Relaxed structures from a DFT study of a neutral Si atom on Ga's site in clean GaN(10-10)

They can include metastable forms and reference structures, such as a clean host or a free molecule. Learned potentials proposed many of the starting structures, and made any amorphous part.

A slab (Ga79H16N80Si, net moment 1 μB), relaxed in r2SCAN+rVV10 with the first 48 atoms held:
176
Lattice="12.7076 0 0 0 10.3482 0 0 0 27.5" pbc="T T F"
H 0 4.658 6
H 3.177 4.658 6
H 6.354 4.658 6
H 9.531 4.658 6
H 0 9.832 6
H 3.177 9.832 6
H 6.354 9.832 6
H 9.531 9.832 6
H 0 2.281 6.529
H 3.177 2.281 6.529
H 6.354 2.281 6.529
H 9.531 2.281 6.529
H 0 7.455 6.529
H 3.177 7.455 6.529
H 6.354 7.455 6.529
H 9.531 7.455 6.529
Ga 0 0 7.483
Ga 3.177 0 7.483
Ga 6.354 0 7.483
Ga 9.531 0 7.483
N 0 1.949 7.483
N 3.177 1.949 7.483
N 6.354 1.949 7.483
N 9.531 1.949 7.483
Ga 0 5.174 7.483
Ga 3.177 5.174 7.483
Ga 6.354 5.174 7.483
Ga 9.531 5.174 7.483
N 0 7.123 7.483
N 3.177 7.123 7.483
N 6.354 7.123 7.483
N 9.531 7.123 7.483
Ga 1.589 2.587 8.4
Ga 4.765 2.587 8.4
Ga 7.942 2.587 8.4
Ga 11.119 2.587 8.4
N 1.589 4.536 8.4
N 4.765 4.536 8.4
N 7.942 4.536 8.4
N 11.119 4.536 8.4
Ga 1.589 7.761 8.4
Ga 4.765 7.761 8.4
Ga 7.942 7.761 8.4
Ga 11.119 7.761 8.4
N 1.589 9.71 8.4
N 4.765 9.71 8.4
N 7.942 9.71 8.4
N 11.119 9.71 8.4
N 1.591 1.929 10.216
N 4.765 1.931 10.217
N 7.94 1.929 10.216
N 11.119 1.93 10.215
Ga 1.588 5.149 10.23
Ga 4.765 5.148 10.229
Ga 7.943 5.149 10.23
Ga 11.119 5.148 10.229
N 1.591 7.107 10.218
N 4.765 7.105 10.215
N 7.94 7.107 10.218
N 11.119 7.105 10.217
Ga 1.592 10.32 10.233
Ga 4.765 10.324 10.229
Ga 7.938 10.32 10.233
Ga 11.119 10.322 10.228
Ga 0 2.571 11.143
Ga 3.176 2.574 11.142
Ga 6.354 2.574 11.142
Ga 9.531 2.571 11.143
Ga 0 7.744 11.146
Ga 3.18 7.741 11.147
Ga 6.351 7.741 11.147
Ga 9.531 7.744 11.146
N 0.001 4.518 11.153
N 3.178 4.52 11.157
N 6.353 4.52 11.157
N 9.53 4.518 11.153
N 0.002 9.691 11.151
N 3.189 9.691 11.173
N 6.342 9.691 11.173
N 9.529 9.691 11.151
N 0.001 1.928 12.973
N 3.175 1.925 12.974
N 6.356 1.925 12.975
N 9.53 1.928 12.973
Ga 3.181 5.148 12.993
Ga 6.35 5.148 12.993
Ga 0 5.152 12.989
Ga 9.531 5.152 12.989
N 0.003 7.102 12.977
N 3.188 7.109 12.98
N 6.342 7.109 12.98
N 9.528 7.102 12.977
Ga 3.167 10.33 13
Ga 6.364 10.33 13
Ga 9.533 10.325 12.983
Ga 12.706 10.325 12.983
Ga 4.765 2.548 13.88
Ga 1.584 2.578 13.887
Ga 7.946 2.578 13.887
Ga 11.119 2.571 13.888
N 1.59 4.521 13.899
N 4.765 4.487 13.904
N 7.94 4.521 13.899
N 11.119 4.516 13.897
Ga 1.591 7.737 13.898
Ga 4.765 7.737 13.913
Ga 7.94 7.737 13.898
Ga 11.119 7.743 13.891
N 1.588 9.684 13.889
N 7.943 9.684 13.889
N 11.119 9.689 13.89
N 4.765 9.739 14.026
N 4.765 1.757 15.714
N 1.59 1.914 15.718
N 7.941 1.914 15.718
N 11.119 1.921 15.723
N 1.612 7.109 15.736
N 4.765 7.069 15.716
N 7.919 7.109 15.736
N 11.119 7.1 15.728
Ga 1.607 10.312 15.731
Si 4.765 10.305 15.727
Ga 7.923 10.312 15.731
Ga 11.119 10.311 15.741
Ga 1.602 5.143 15.759
Ga 4.765 5.124 15.756
Ga 7.929 5.143 15.759
Ga 11.119 5.143 15.752
N 3.311 9.734 16.53
N 6.219 9.734 16.53
Ga 0.001 2.585 16.602
Ga 3.175 2.55 16.607
Ga 6.356 2.55 16.607
Ga 9.53 2.585 16.602
N 0.004 4.521 16.643
N 3.188 4.48 16.638
N 6.343 4.48 16.638
N 9.526 4.521 16.643
Ga 0.01 7.749 16.608
Ga 3.222 7.749 16.644
Ga 6.309 7.749 16.644
Ga 9.521 7.749 16.608
N 0.019 9.691 16.626
N 9.512 9.691 16.626
N 0.002 1.903 18.485
N 3.176 1.886 18.478
N 6.355 1.886 18.478
N 9.529 1.903 18.485
N 3.2 7.084 18.474
N 6.331 7.084 18.474
N 9.533 7.074 18.496
N 12.705 7.074 18.496
Ga 0.002 5.131 18.585
Ga 9.529 5.131 18.585
Ga 3.187 5.151 18.591
Ga 6.343 5.151 18.591
Ga 0.004 10.306 18.556
Ga 3.22 10.288 18.59
Ga 6.311 10.288 18.59
Ga 9.527 10.306 18.556
Ga 1.595 2.716 19.125
Ga 4.765 2.702 19.127
Ga 7.936 2.716 19.125
Ga 11.119 2.715 19.128
Ga 1.616 7.869 19.113
Ga 7.915 7.869 19.113
Ga 11.119 7.895 19.128
N 1.602 9.672 19.291
N 7.929 9.672 19.291
N 11.119 9.692 19.346
N 1.594 4.507 19.366
N 4.765 4.487 19.364
N 7.937 4.506 19.367
N 11.119 4.506 19.372
N 4.765 9.662 19.355
Ga 4.765 7.792 19.556

A slab (Ga79H16N80Si, net moment 1 μB), relaxed in r2SCAN+rVV10 with the first 48 atoms held:
176
Lattice="12.7076 0 0 0 10.3482 0 0 0 27.5" pbc="T T F"
H 0 4.658 6
H 3.177 4.658 6
H 6.354 4.658 6
H 9.531 4.658 6
H 0 9.832 6
H 3.177 9.832 6
H 6.354 9.832 6
H 9.531 9.832 6
H 0 2.281 6.529
H 3.177 2.281 6.529
H 6.354 2.281 6.529
H 9.531 2.281 6.529
H 0 7.455 6.529
H 3.177 7.455 6.529
H 6.354 7.455 6.529
H 9.531 7.455 6.529
Ga 0 0 7.483
Ga 3.177 0 7.483
Ga 6.354 0 7.483
Ga 9.531 0 7.483
N 0 1.949 7.483
N 3.177 1.949 7.483
N 6.354 1.949 7.483
N 9.531 1.949 7.483
Ga 0 5.174 7.483
Ga 3.177 5.174 7.483
Ga 6.354 5.174 7.483
Ga 9.531 5.174 7.483
N 0 7.123 7.483
N 3.177 7.123 7.483
N 6.354 7.123 7.483
N 9.531 7.123 7.483
Ga 1.589 2.587 8.4
Ga 4.765 2.587 8.4
Ga 7.942 2.587 8.4
Ga 11.119 2.587 8.4
N 1.589 4.536 8.4
N 4.765 4.536 8.4
N 7.942 4.536 8.4
N 11.119 4.536 8.4
Ga 1.589 7.761 8.4
Ga 4.765 7.761 8.4
Ga 7.942 7.761 8.4
Ga 11.119 7.761 8.4
N 1.589 9.71 8.4
N 4.765 9.71 8.4
N 7.942 9.71 8.4
N 11.119 9.71 8.4
N 1.588 1.923 10.214
N 4.766 1.923 10.214
N 7.941 1.929 10.213
N 11.121 1.929 10.213
Ga 1.592 5.143 10.232
Ga 4.762 5.143 10.232
Ga 7.945 5.146 10.23
Ga 11.117 5.146 10.23
N 1.6 7.112 10.218
N 4.754 7.112 10.218
N 7.941 7.103 10.213
N 11.12 7.103 10.213
Ga 1.576 10.325 10.234
Ga 4.778 10.325 10.234
Ga 7.947 10.322 10.228
Ga 11.115 10.322 10.228
Ga 3.177 2.543 11.137
Ga 6.359 2.576 11.143
Ga 9.531 2.57 11.147
Ga 12.703 2.576 11.143
N 0.003 4.521 11.15
N 6.351 4.521 11.15
Ga 6.357 7.736 11.144
Ga 9.531 7.742 11.146
Ga 12.705 7.736 11.144
N 0.002 9.684 11.145
N 6.352 9.684 11.145
N 3.177 4.485 11.157
N 9.531 4.515 11.151
Ga 3.177 7.737 11.16
N 9.531 9.689 11.15
N 3.177 9.738 11.285
N 3.177 1.758 12.963
N 0.003 1.92 12.966
N 6.351 1.92 12.966
N 9.531 1.921 12.971
Ga 0.005 5.144 12.992
Ga 3.177 5.131 12.988
Ga 6.349 5.144 12.992
Ga 9.531 5.148 12.99
N 0.014 7.107 12.974
N 3.177 7.076 12.964
N 6.34 7.107 12.974
N 9.531 7.101 12.971
Ga 0.01 10.328 12.969
Si 3.177 10.318 12.973
Ga 6.344 10.327 12.969
Ga 9.531 10.32 12.988
N 1.724 9.734 13.802
N 4.63 9.734 13.802
Ga 1.582 2.541 13.896
Ga 4.772 2.54 13.895
Ga 7.945 2.567 13.894
Ga 11.117 2.567 13.894
N 1.599 4.482 13.885
N 4.755 4.481 13.885
N 7.939 4.513 13.89
N 11.123 4.513 13.89
Ga 1.606 7.735 13.881
Ga 4.748 7.735 13.881
Ga 7.941 7.736 13.895
Ga 11.121 7.736 13.895
N 7.919 9.685 13.883
N 11.143 9.685 13.883
N 1.594 1.913 15.718
N 4.76 1.913 15.718
N 7.94 1.917 15.719
N 11.121 1.916 15.719
Ga 1.591 5.131 15.749
Ga 4.763 5.131 15.749
N 1.593 7.097 15.703
N 4.761 7.097 15.703
N 7.942 7.089 15.72
N 11.12 7.089 15.72
Ga 7.939 10.312 15.746
Ga 11.122 10.312 15.746
Ga 7.943 5.134 15.755
Ga 11.119 5.134 15.755
Ga 1.61 10.317 15.75
Ga 4.744 10.317 15.751
Ga 0 2.575 16.615
Ga 3.177 2.581 16.623
Ga 6.354 2.575 16.615
Ga 9.531 2.574 16.614
N 0.005 4.512 16.638
N 3.177 4.516 16.643
N 6.349 4.512 16.638
N 9.531 4.51 16.642
Ga 0.002 7.743 16.608
Ga 3.177 7.739 16.619
Ga 6.352 7.743 16.608
Ga 9.531 7.746 16.613
N 0.018 9.682 16.605
N 3.177 9.677 16.637
N 6.336 9.682 16.605
N 9.531 9.684 16.626
N 0.003 1.89 18.486
N 3.177 1.891 18.491
N 6.352 1.89 18.486
N 9.531 1.89 18.49
N 0.004 7.064 18.484
N 3.177 7.064 18.49
N 6.351 7.064 18.484
N 9.531 7.062 18.49
Ga 0.002 5.119 18.585
Ga 3.177 5.12 18.592
Ga 6.352 5.119 18.585
Ga 9.531 5.118 18.585
Ga 0.006 10.295 18.57
Ga 3.177 10.296 18.59
Ga 6.348 10.295 18.57
Ga 9.531 10.296 18.569
Ga 1.588 2.696 19.172
Ga 4.766 2.696 19.172
Ga 7.942 2.695 19.161
Ga 11.12 2.695 19.162
Ga 1.588 7.868 19.17
Ga 4.766 7.868 19.169
Ga 7.941 7.868 19.156
Ga 11.121 7.868 19.156
N 7.939 9.671 19.343
N 11.123 9.671 19.343
N 1.588 4.498 19.375
N 4.766 4.498 19.375
N 7.941 4.496 19.37
N 11.121 4.496 19.37
N 1.588 9.671 19.364
N 4.767 9.671 19.364

A slab (Ga79H16N80Si, net moment 1 μB), relaxed in r2SCAN+rVV10 with the first 48 atoms held:
176
Lattice="12.7076 0 0 0 10.3482 0 0 0 27.5" pbc="T T F"
H 0 4.658 6
H 3.177 4.658 6
H 6.354 4.658 6
H 9.531 4.658 6
H 0 9.832 6
H 3.177 9.832 6
H 6.354 9.832 6
H 9.531 9.832 6
H 0 2.281 6.529
H 3.177 2.281 6.529
H 6.354 2.281 6.529
H 9.531 2.281 6.529
H 0 7.455 6.529
H 3.177 7.455 6.529
H 6.354 7.455 6.529
H 9.531 7.455 6.529
Ga 0 0 7.483
Ga 3.177 0 7.483
Ga 6.354 0 7.483
Ga 9.531 0 7.483
N 0 1.949 7.483
N 3.177 1.949 7.483
N 6.354 1.949 7.483
N 9.531 1.949 7.483
Ga 0 5.174 7.483
Ga 3.177 5.174 7.483
Ga 6.354 5.174 7.483
Ga 9.531 5.174 7.483
N 0 7.123 7.483
N 3.177 7.123 7.483
N 6.354 7.123 7.483
N 9.531 7.123 7.483
Ga 1.589 2.587 8.4
Ga 4.765 2.587 8.4
Ga 7.942 2.587 8.4
Ga 11.119 2.587 8.4
N 1.589 4.536 8.4
N 4.765 4.536 8.4
N 7.942 4.536 8.4
N 11.119 4.536 8.4
Ga 1.589 7.761 8.4
Ga 4.765 7.761 8.4
Ga 7.942 7.761 8.4
Ga 11.119 7.761 8.4
N 1.589 9.71 8.4
N 4.765 9.71 8.4
N 7.942 9.71 8.4
N 11.119 9.71 8.4
N 1.587 1.924 10.213
N 4.766 1.923 10.213
N 7.941 1.929 10.213
N 11.12 1.929 10.213
Ga 1.592 5.143 10.232
Ga 4.762 5.143 10.232
Ga 7.944 5.147 10.23
Ga 11.117 5.147 10.23
N 1.6 7.112 10.218
N 4.754 7.112 10.217
N 7.941 7.103 10.213
N 11.12 7.103 10.213
Ga 1.576 10.325 10.234
Ga 4.778 10.325 10.234
Ga 7.946 10.321 10.228
Ga 11.115 10.321 10.228
Ga 3.177 2.543 11.137
Ga 6.359 2.576 11.143
Ga 9.531 2.57 11.146
Ga 12.703 2.577 11.142
N 0.003 4.521 11.149
N 6.351 4.521 11.149
Ga 6.356 7.736 11.146
Ga 9.53 7.742 11.148
Ga 12.705 7.736 11.146
N 0.002 9.684 11.142
N 6.351 9.684 11.143
N 9.531 9.689 11.147
N 3.177 4.485 11.156
N 9.531 4.516 11.15
Ga 3.177 7.737 11.161
N 3.177 9.738 11.282
N 3.177 1.758 12.961
N 0.003 1.92 12.963
N 6.351 1.919 12.963
N 9.531 1.921 12.968
Ga 0.007 5.146 12.992
Ga 3.178 5.132 12.989
Ga 6.348 5.145 12.993
Ga 9.529 5.15 12.991
N 0.015 7.107 12.975
N 3.178 7.077 12.964
N 6.339 7.106 12.973
N 9.53 7.102 12.972
Ga 0.012 10.326 12.967
Si 3.177 10.317 12.971
Ga 6.342 10.326 12.969
Ga 9.53 10.319 12.985
N 1.723 9.734 13.794
N 4.629 9.733 13.795
Ga 1.583 2.542 13.892
Ga 4.772 2.541 13.894
Ga 7.944 2.568 13.89
Ga 11.117 2.568 13.889
N 1.599 4.481 13.883
N 4.755 4.48 13.883
N 7.938 4.513 13.888
N 11.123 4.514 13.888
Ga 1.611 7.734 13.889
Ga 4.747 7.734 13.889
Ga 7.936 7.735 13.902
Ga 11.121 7.735 13.895
N 7.921 9.684 13.874
N 11.143 9.685 13.877
N 1.592 1.909 15.71
N 4.76 1.909 15.711
N 7.942 1.913 15.711
N 11.121 1.916 15.713
N 1.601 7.099 15.705
N 4.761 7.092 15.7
N 7.933 7.091 15.721
N 11.12 7.09 15.721
Ga 1.614 10.31 15.746
Ga 7.935 10.304 15.741
Ga 11.122 10.309 15.74
Ga 1.597 5.138 15.751
Ga 4.763 5.131 15.754
Ga 7.936 5.14 15.757
Ga 11.119 5.135 15.753
Ga 4.744 10.31 15.75
Ga 0.001 2.577 16.6
Ga 3.177 2.581 16.611
Ga 6.355 2.576 16.604
Ga 9.528 2.575 16.6
N 0.005 4.513 16.633
N 3.176 4.512 16.64
N 6.35 4.508 16.636
N 9.53 4.51 16.636
Ga 0.01 7.74 16.602
Ga 6.327 7.737 16.649
Ga 9.522 7.743 16.607
N 0.016 9.68 16.594
N 3.175 9.672 16.62
N 6.338 9.676 16.586
N 9.532 9.683 16.614
Ga 3.202 7.733 16.659
N 0.001 1.89 18.472
N 3.167 1.875 18.468
N 6.361 1.873 18.463
N 9.531 1.89 18.476
N 0.002 7.067 18.483
N 3.19 7.069 18.491
N 6.335 7.07 18.485
N 9.531 7.064 18.489
Ga 0.006 5.123 18.582
Ga 3.186 5.143 18.607
Ga 6.343 5.143 18.6
Ga 9.526 5.122 18.583
Ga 0.011 10.293 18.559
Ga 3.196 10.266 18.58
Ga 6.329 10.265 18.56
Ga 9.525 10.292 18.557
Ga 1.595 2.702 19.124
Ga 4.766 2.67 19.117
Ga 7.934 2.7 19.119
Ga 11.119 2.704 19.118
Ga 1.613 7.868 19.134
Ga 7.915 7.866 19.126
Ga 11.12 7.881 19.119
N 1.585 9.667 19.346
N 4.766 9.666 19.335
N 7.941 9.666 19.325
N 11.123 9.677 19.33
N 1.588 4.491 19.369
N 4.765 4.458 19.352
N 7.94 4.49 19.363
N 11.12 4.495 19.36
Ga 4.767 7.802 19.542
